Relaxed structures from a DFT study of TiCl4 adsorbed on bare amorphous InGaZnO4

They can include metastable forms and reference structures, such as a clean host or a free molecule. Learned potentials proposed many of the starting structures, and made any amorphous part.

A slab (Cl4Ga12H6In12O51TiZn12), relaxed in r2SCAN+rVV10 with the first 49 atoms held:
98
Lattice="10.829 0 0 0.3179 10.7511 0 0 0 32" pbc="T T F"
H 6.159 1.301 5.038
H 9.985 6.903 5
O 6.706 1.677 5.732
H 1.831 8.44 5.737
O 10.09 6.826 5.95
H 6.772 5.285 6.134
O 8.868 9.608 6.05
O 2.513 8.651 6.381
H 3.297 10.146 6.561
Zn 3.717 7.121 6.902
Zn 6.086 3.032 7.03
O 6.423 4.947 6.963
O 2.601 5.678 7.016
In 7.698 0.346 7.124
Zn 0.766 6.134 7.088
Ga 9.493 8.29 7.071
O 3.888 10.652 7.162
O 5.386 7.717 7.442
O 4.489 2.702 8.114
O 0.259 7.92 8.051
O 1.716 3.176 8.243
Zn 1.709 9.127 8.236
Ga 4.83 9.322 8.173
O 7.258 2.042 8.269
In 2.622 1.39 8.402
H 9.552 5.044 8.396
O 10.501 5.272 8.447
O 8.415 7.617 8.45
O 6.345 10.305 8.376
In 3.377 4.463 8.578
In 6.727 6.307 8.645
O 9.246 10.389 8.787
O 0.994 0.127 8.881
O 3.435 8.629 9.243
In 5.629 1.426 9.6
O 8.09 4.944 9.619
O 4.987 5.459 9.582
Ga 10.218 0.599 9.681
O 9.913 2.411 9.734
Zn 8.079 2.971 9.749
In 10.23 7.105 9.838
In 7.68 9.351 9.783
In 0.573 3.853 9.89
O 3.678 0.929 10.12
O 2.184 5.177 10.183
Zn 4.381 7.154 10.381
O 6.287 7.765 10.385
O 6.467 2.804 10.964
Zn 2.419 8.977 10.968
O 6.563 0.072 10.992
O 0.616 8.376 11.045
O 8.848 8.282 11.138
O 10.416 5.478 11.202
O 1.493 2.439 11.285
Zn 5.74 4.578 11.261
O 9.967 0.258 11.531
Ga 8.7 4.925 11.468
Ga 2.917 1.279 11.819
O 3.273 7.337 11.936
Ga 7.175 7.527 12.102
Ga 10.195 9.214 12.136
In 2.455 5.416 12.2
O 7.184 5.677 12.166
O 2.953 10.234 12.284
O 9 3.317 12.41
In 10.653 2.019 12.53
In 6.424 1.218 12.639
O 4.322 4.6 12.572
O 4.365 1.726 12.912
O 5.874 8.421 13.231
Zn 3.973 8.562 13.324
O 8.483 7.936 13.498
O 1.49 1.538 13.71
Ga 4.753 3.343 13.841
O 1.352 4.648 13.794
O 6.575 2.926 13.896
O 10.768 9.634 13.883
Zn 1.928 10.436 14.006
O 7.595 10.701 14.124
Ga 8.292 3.399 14.209
O 8.986 5.112 14.518
Ga 7.132 8.97 14.48
Zn 9.106 0.083 14.718
O 9.578 2.035 14.664
O 2.635 8.8 14.697
Ga 10.815 5.121 14.887
Zn 0.948 8.142 14.902
Ga 8.719 6.919 15.045
In 2.057 2.908 15.146
O 3.912 3.513 15.402
O 10.585 6.86 15.455
O 7.515 7.927 15.931
O 0.284 3.736 16.111
Cl 1.392 1.025 16.709
Ti 10.046 2.341 16.711
Cl 7.94 3.326 16.724
Cl 9.179 0.042 16.99
Cl 10.216 2.623 18.89

A slab (Cl4Ga12H6In12O51TiZn12), relaxed in r2SCAN+rVV10 with the first 49 atoms held:
98
Lattice="10.829 0 0 0.3179 10.7511 0 0 0 32" pbc="T T F"
H 6.159 1.301 5.038
H 9.985 6.903 5
O 6.706 1.677 5.732
H 1.831 8.44 5.737
O 10.09 6.826 5.95
H 6.772 5.285 6.134
O 8.868 9.608 6.05
O 2.513 8.651 6.381
H 3.297 10.146 6.561
Zn 3.717 7.121 6.902
Zn 6.086 3.032 7.03
O 6.423 4.947 6.963
O 2.601 5.678 7.016
In 7.698 0.346 7.124
Zn 0.766 6.134 7.088
Ga 9.493 8.29 7.071
O 3.888 10.652 7.162
O 5.386 7.717 7.442
O 4.489 2.702 8.114
O 0.259 7.92 8.051
O 1.716 3.176 8.243
Zn 1.709 9.127 8.236
Ga 4.83 9.322 8.173
O 7.258 2.042 8.269
In 2.622 1.39 8.402
H 9.552 5.044 8.396
O 10.501 5.272 8.447
O 8.415 7.617 8.45
O 6.345 10.305 8.376
In 3.377 4.463 8.578
In 6.727 6.307 8.645
O 9.246 10.389 8.787
O 0.994 0.127 8.881
O 3.435 8.629 9.243
In 5.629 1.426 9.6
O 8.09 4.944 9.619
O 4.987 5.459 9.582
Ga 10.218 0.599 9.681
O 9.913 2.411 9.734
Zn 8.079 2.971 9.749
In 10.23 7.105 9.838
In 7.68 9.351 9.783
In 0.573 3.853 9.89
O 3.678 0.929 10.12
O 2.184 5.177 10.183
Zn 4.381 7.154 10.381
O 6.287 7.765 10.385
O 6.467 2.804 10.964
Zn 2.419 8.977 10.968
O 6.564 0.072 10.992
O 0.616 8.375 11.046
O 8.848 8.281 11.137
O 10.416 5.478 11.203
O 1.493 2.438 11.286
Zn 5.741 4.578 11.261
O 9.967 0.257 11.531
Ga 8.7 4.924 11.469
Ga 2.918 1.279 11.818
O 3.273 7.338 11.936
Ga 7.175 7.528 12.101
Ga 10.195 9.213 12.138
In 2.456 5.417 12.2
O 7.185 5.677 12.166
O 2.954 10.235 12.284
O 8.999 3.316 12.412
In 10.652 2.019 12.529
In 6.424 1.218 12.639
O 4.323 4.601 12.573
O 4.364 1.728 12.912
O 5.875 8.42 13.23
Zn 3.973 8.56 13.325
O 8.485 7.937 13.497
O 1.488 1.538 13.712
Ga 4.754 3.344 13.841
O 1.353 4.65 13.794
O 6.575 2.927 13.895
O 10.768 9.634 13.883
Zn 1.928 10.436 14.004
O 7.596 10.702 14.124
Ga 8.291 3.398 14.214
O 8.986 5.113 14.517
Ga 7.132 8.97 14.479
Zn 9.107 0.083 14.72
O 9.578 2.036 14.666
O 2.636 8.801 14.697
Ga 10.815 5.122 14.886
Zn 0.948 8.143 14.904
Ga 8.719 6.92 15.044
In 2.058 2.911 15.143
O 3.912 3.514 15.401
O 10.585 6.86 15.455
O 7.514 7.926 15.93
O 0.285 3.737 16.11
Cl 1.395 1.029 16.712
Ti 10.05 2.341 16.711
Cl 7.941 3.325 16.727
Cl 9.184 0.042 16.992
Cl 10.215 2.626 18.89

A slab (Cl4Ga12H6In12O51TiZn12), relaxed in r2SCAN+rVV10 with the first 49 atoms held:
98
Lattice="10.829 0 0 0.3179 10.7511 0 0 0 32" pbc="T T F"
H 6.159 1.301 5.038
H 9.985 6.903 5
O 6.706 1.677 5.732
H 1.831 8.44 5.737
O 10.09 6.826 5.95
H 6.772 5.285 6.134
O 8.868 9.608 6.05
O 2.513 8.651 6.381
H 3.297 10.146 6.561
Zn 3.717 7.121 6.902
Zn 6.086 3.032 7.03
O 6.423 4.947 6.963
O 2.601 5.678 7.016
In 7.698 0.346 7.124
Zn 0.766 6.134 7.088
Ga 9.493 8.29 7.071
O 3.888 10.652 7.162
O 5.386 7.717 7.442
O 4.489 2.702 8.114
O 0.259 7.92 8.051
O 1.716 3.176 8.243
Zn 1.709 9.127 8.236
Ga 4.83 9.322 8.173
O 7.258 2.042 8.269
In 2.622 1.39 8.402
H 9.552 5.044 8.396
O 10.501 5.272 8.447
O 8.415 7.617 8.45
O 6.345 10.305 8.376
In 3.377 4.463 8.578
In 6.727 6.307 8.645
O 9.246 10.389 8.787
O 0.994 0.127 8.881
O 3.435 8.629 9.243
In 5.629 1.426 9.6
O 8.09 4.944 9.619
O 4.987 5.459 9.582
Ga 10.218 0.599 9.681
O 9.913 2.411 9.734
Zn 8.079 2.971 9.749
In 10.23 7.105 9.838
In 7.68 9.351 9.783
In 0.573 3.853 9.89
O 3.678 0.929 10.12
O 2.184 5.177 10.183
Zn 4.381 7.154 10.381
O 6.287 7.765 10.385
O 6.467 2.804 10.964
Zn 2.419 8.977 10.968
O 0.563 8.485 10.918
O 6.596 0.098 10.953
O 10.421 5.55 11.2
Zn 5.722 4.577 11.295
O 1.524 2.481 11.411
Ga 8.693 5.002 11.431
O 8.752 8.321 11.392
O 10.002 0.337 11.528
Ga 2.933 1.269 11.801
O 3.193 7.298 11.902
Ga 10.223 9.323 12.072
In 2.395 5.347 12.225
O 7.178 5.715 12.185
Ga 7.074 7.566 12.172
O 9.028 3.409 12.296
O 2.828 10.272 12.282
In 6.446 1.245 12.601
O 4.302 4.588 12.613
In 10.702 2.057 12.652
O 4.377 1.695 12.878
O 5.7 8.588 13.01
Zn 3.841 8.508 13.319
O 1.239 4.58 13.762
O 10.687 9.556 13.848
O 6.561 2.919 13.921
Ga 4.723 3.286 13.853
O 1.43 1.499 14.021
Ga 8.311 3.319 14.039
O 7.899 7.796 14.01
Zn 1.905 10.418 14.044
O 7.599 10.676 13.994
O 9.449 1.918 14.384
Ga 6.698 9.174 14.453
Zn 9.071 0.078 14.652
O 2.538 8.749 14.681
O 8.92 4.852 14.844
Zn 0.859 8.053 14.78
Ga 10.827 4.961 15.126
Ga 8.651 6.652 15.153
In 2.024 3.024 15.281
O 10.514 6.779 15.297
O 3.963 3.337 15.451
Cl 5.611 9.255 16.286
O 0.571 3.848 16.383
O 8.085 7.118 16.841
Cl 9.49 10.089 16.945
Ti 8.744 8.171 18.021
Cl 10.546 7.25 18.843
Cl 7.309 8.595 19.607

A slab (Cl4Ga12H6In12O51TiZn12), relaxed in r2SCAN+rVV10 with the first 49 atoms held:
98
Lattice="10.829 0 0 0.3179 10.7511 0 0 0 32" pbc="T T F"
H 6.159 1.301 5.038
H 9.985 6.903 5
O 6.706 1.677 5.732
H 1.831 8.44 5.737
O 10.09 6.826 5.95
H 6.772 5.285 6.134
O 8.868 9.608 6.05
O 2.513 8.651 6.381
H 3.297 10.146 6.561
Zn 3.717 7.121 6.902
Zn 6.086 3.032 7.03
O 6.423 4.947 6.963
O 2.601 5.678 7.016
In 7.698 0.346 7.124
Zn 0.766 6.134 7.088
Ga 9.493 8.29 7.071
O 3.888 10.652 7.162
O 5.386 7.717 7.442
O 4.489 2.702 8.114
O 0.259 7.92 8.051
O 1.716 3.176 8.243
Zn 1.709 9.127 8.236
Ga 4.83 9.322 8.173
O 7.258 2.042 8.269
In 2.622 1.39 8.402
H 9.552 5.044 8.396
O 10.501 5.272 8.447
O 8.415 7.617 8.45
O 6.345 10.305 8.376
In 3.377 4.463 8.578
In 6.727 6.307 8.645
O 9.246 10.389 8.787
O 0.994 0.127 8.881
O 3.435 8.629 9.243
In 5.629 1.426 9.6
O 8.09 4.944 9.619
O 4.987 5.459 9.582
Ga 10.218 0.599 9.681
O 9.913 2.411 9.734
Zn 8.079 2.971 9.749
In 10.23 7.105 9.838
In 7.68 9.351 9.783
In 0.573 3.853 9.89
O 3.678 0.929 10.12
O 2.184 5.177 10.183
Zn 4.381 7.154 10.381
O 6.287 7.765 10.385
O 6.467 2.804 10.964
Zn 2.419 8.977 10.968
O 0.563 8.478 10.931
O 6.577 0.088 10.955
O 10.421 5.544 11.198
Zn 5.718 4.576 11.294
O 1.531 2.482 11.407
Ga 8.696 4.992 11.434
O 8.751 8.32 11.389
O 10.007 0.329 11.527
Ga 2.943 1.269 11.81
O 3.201 7.303 11.901
Ga 10.22 9.317 12.083
In 2.403 5.355 12.223
O 7.174 5.701 12.179
Ga 7.087 7.545 12.174
O 9.007 3.371 12.258
O 2.851 10.262 12.288
In 6.466 1.276 12.582
In 10.702 2.056 12.635
O 4.304 4.584 12.615
O 4.391 1.695 12.88
O 5.703 8.533 13.08
Zn 3.823 8.506 13.324
O 1.26 4.641 13.78
O 6.571 2.937 13.919
Ga 4.73 3.287 13.861
O 10.702 9.569 13.857
O 7.657 10.701 13.934
O 1.446 1.502 13.996
Ga 8.325 3.336 14.027
O 7.984 7.795 14.003
Zn 1.888 10.412 14.03
O 9.482 1.954 14.391
Ga 6.802 9.175 14.393
Zn 9.113 0.123 14.662
O 8.974 4.897 14.706
O 2.517 8.743 14.693
Zn 0.823 8.057 14.833
Ga 10.827 5.007 15.13
In 2.006 3.044 15.262
Ga 8.607 6.643 15.25
O 10.478 6.81 15.437
O 3.951 3.323 15.45
O 6.165 9.435 16.093
O 0.558 3.862 16.368
Cl 9.282 10.006 16.884
Cl 7.54 6.694 17.102
Cl 6.305 1.616 17.197
Ti 7.011 10.229 17.362
Cl 6.425 9.493 19.329
